Relaxed surfaces of TiScCuO4 (C2/m)

Miller indices refer to the conventional cell with roughly a = 16.5 Å, b = 3.9 Å, c = 6.3 Å, beta = 100.9°. A slab's termination, or an adsorbate's site, needn't be the most stable one. Unless it was free, the lattice is the bulk crystal's, which may come from another functional.

A (110) slab with CO added as an adsorbate (1 C, 4 Cu, 17 O, 4 Sc and 4 Ti atoms), relaxed in r2SCAN+U with the first 12 atoms held:
30
Lattice="6.2864 0 0 -1.5354 8.2517 0 0 0 20.7302" pbc="T T F"
O 3.278 2.905 6.19
O -0.072 2.778 6.279
O -0.123 5.281 6.623
Sc 1.589 4.123 6.657
Ti 4.689 4.024 6.794
O 3.274 5.298 6.922
Cu -0.141 7.019 7.088
Cu 3.344 7.045 7.291
O 1.471 0.54 7.448
O 4.852 0.569 7.548
Sc 3.15 1.633 7.827
Ti 0.045 1.67 7.771
O 1.541 3.068 8.331
O 4.76 3.142 8.414
O -0.002 1.521 9.82
O 3.185 1.594 9.898
Sc 1.578 3.031 10.408
Ti 4.736 2.998 10.476
O -0.113 4.128 10.731
O 3.269 4.097 10.835
Cu 3.338 5.851 11.237
O -0.084 7.522 11.299
Ti 0.078 0.577 11.408
Sc 3.14 0.513 11.538
O 3.321 7.6 11.617
O 4.823 1.852 11.934
Cu -0.394 5.719 11.922
O 1.464 1.709 12.03
C -0.734 5.169 13.594
O 5.279 4.792 14.632

A (110) slab with CO added as an adsorbate (1 C, 4 Cu, 17 O, 4 Sc and 4 Ti atoms), relaxed in r2SCAN+U with the first 12 atoms held:
30
Lattice="6.2864 0 0 -1.5354 8.2517 0 0 0 20.7302" pbc="T T F"
O 3.278 2.905 6.19
O -0.072 2.778 6.279
O -0.123 5.281 6.623
Sc 1.589 4.123 6.657
Ti 4.689 4.024 6.794
O 3.274 5.298 6.922
Cu -0.141 7.019 7.088
Cu 3.344 7.045 7.291
O 1.471 0.54 7.448
O 4.852 0.569 7.548
Sc 3.15 1.633 7.827
Ti 0.045 1.67 7.771
O 1.544 3.063 8.33
O 4.754 3.147 8.416
O 0.002 1.507 9.816
O 3.2 1.608 9.9
Sc 1.603 3.024 10.414
Ti 4.66 3.018 10.465
O -0.106 4.079 10.72
O 3.272 4.146 10.824
Cu -0.134 5.841 10.998
O -0.052 7.588 11.308
Ti 0.044 0.614 11.413
Sc 3.175 0.509 11.549
O 3.344 7.573 11.567
O 4.805 1.863 11.939
O 1.468 1.722 12.032
Cu 3.724 5.75 12.037
C 4.204 5.082 13.631
O 4.533 4.684 14.644

A (110) slab with CO added as an adsorbate (1 C, 4 Cu, 17 O, 4 Sc and 4 Ti atoms), relaxed in r2SCAN+U with the first 12 atoms held:
30
Lattice="6.2864 0 0 -1.5354 8.2517 0 0 0 20.7302" pbc="T T F"
O 3.278 2.905 6.19
O -0.072 2.778 6.279
O -0.123 5.281 6.623
Sc 1.589 4.123 6.657
Ti 4.689 4.024 6.794
O 3.274 5.298 6.922
Cu -0.141 7.019 7.088
Cu 3.344 7.045 7.291
O 1.471 0.54 7.448
O 4.852 0.569 7.548
Sc 3.15 1.633 7.827
Ti 0.045 1.67 7.771
O 1.541 3.067 8.331
O 4.76 3.142 8.414
O -0.003 1.522 9.82
O 3.186 1.597 9.898
Sc 1.579 3.033 10.408
Ti 4.736 3 10.474
O -0.111 4.129 10.732
O 3.27 4.103 10.828
Cu 3.333 5.854 11.227
O -0.082 7.525 11.293
Ti 0.079 0.578 11.407
Sc 3.139 0.514 11.537
O 3.32 7.6 11.612
O 4.822 1.853 11.936
Cu -0.401 5.717 11.916
O 1.463 1.711 12.03
C -0.79 5.229 13.596
O 5.184 4.915 14.644

A (110) slab with CO added as an adsorbate (1 C, 4 Cu, 17 O, 4 Sc and 4 Ti atoms), relaxed in r2SCAN+U with the first 12 atoms held:
30
Lattice="6.2864 0 0 -1.5354 8.2517 0 0 0 20.7302" pbc="T T F"
O 3.278 2.905 6.19
O -0.072 2.778 6.279
O -0.123 5.281 6.623
Sc 1.589 4.123 6.657
Ti 4.689 4.024 6.794
O 3.274 5.298 6.922
Cu -0.141 7.019 7.088
Cu 3.344 7.045 7.291
O 1.471 0.54 7.448
O 4.852 0.569 7.548
Sc 3.15 1.633 7.827
Ti 0.045 1.67 7.771
O 1.544 3.063 8.33
O 4.755 3.147 8.414
O -0.002 1.513 9.817
O 3.201 1.611 9.901
Sc 1.607 3.028 10.415
Ti 4.665 3.02 10.466
O -0.103 4.085 10.717
O 3.277 4.148 10.825
Cu -0.127 5.848 10.994
O -0.055 7.594 11.306
Ti 0.041 0.625 11.416
Sc 3.174 0.512 11.551
O 3.343 7.576 11.568
O 4.808 1.865 11.944
O 1.468 1.73 12.031
Cu 3.743 5.76 12.039
C 4.315 5.085 13.598
O 4.741 4.689 14.575

A (110) slab with H2O added as an adsorbate (4 Cu, 2 H, 17 O, 4 Sc and 4 Ti atoms), relaxed in r2SCAN+U with the first 12 atoms held:
31
Lattice="6.2864 0 0 -1.5354 8.2517 0 0 0 20.7302" pbc="T T F"
O 3.278 2.905 6.19
O -0.072 2.778 6.279
O -0.123 5.281 6.623
Sc 1.589 4.123 6.657
Ti 4.689 4.024 6.794
O 3.274 5.298 6.922
Cu -0.141 7.019 7.088
Cu 3.344 7.045 7.291
O 1.471 0.54 7.448
O 4.852 0.569 7.548
Sc 3.15 1.633 7.827
Ti 0.045 1.67 7.771
O 1.548 3.063 8.322
O 4.752 3.142 8.406
O -0.007 1.54 9.806
O 3.203 1.629 9.928
Sc 1.597 3.05 10.397
Ti 4.692 3.003 10.458
O -0.112 4.116 10.662
O 3.271 4.132 10.818
Cu -0.128 5.891 10.929
Cu 3.363 5.906 11.137
O -0.056 7.639 11.307
Ti 0.061 0.65 11.405
Sc 3.173 0.517 11.627
O 3.35 7.649 11.57
O 4.853 1.91 11.956
O 1.416 1.807 12.051
H 2.336 1.488 13.725
O 3.09 0.883 13.869
H 3.859 1.459 13.976

A (110) slab (4 Cu, 16 O, 4 Sc and 4 Ti atoms), relaxed in r2SCAN+U with the first 12 atoms held:
28
Lattice="6.2864 0 0 -1.5354 8.2517 0 0 0 20.7302" pbc="T T F"
O 3.278 2.905 6.19
O -0.072 2.778 6.279
O -0.123 5.281 6.623
Sc 1.589 4.123 6.657
Ti 4.689 4.024 6.794
O 3.274 5.298 6.922
Cu -0.141 7.019 7.088
Cu 3.344 7.045 7.291
O 1.471 0.54 7.448
O 4.852 0.569 7.548
Sc 3.15 1.633 7.827
Ti 0.045 1.67 7.771
O 1.544 3.062 8.324
O 4.757 3.141 8.406
O -0.01 1.539 9.826
O 3.2 1.619 9.906
Sc 1.596 3.05 10.404
Ti 4.7 3.014 10.462
O -0.106 4.115 10.681
O 3.273 4.143 10.783
Cu -0.138 5.891 10.943
Cu 3.353 5.915 11.144
O -0.064 7.636 11.316
Ti 0.058 0.66 11.441
Sc 3.158 0.56 11.577
O 3.334 7.653 11.61
O 1.469 1.78 12.042
O 4.817 1.906 11.953
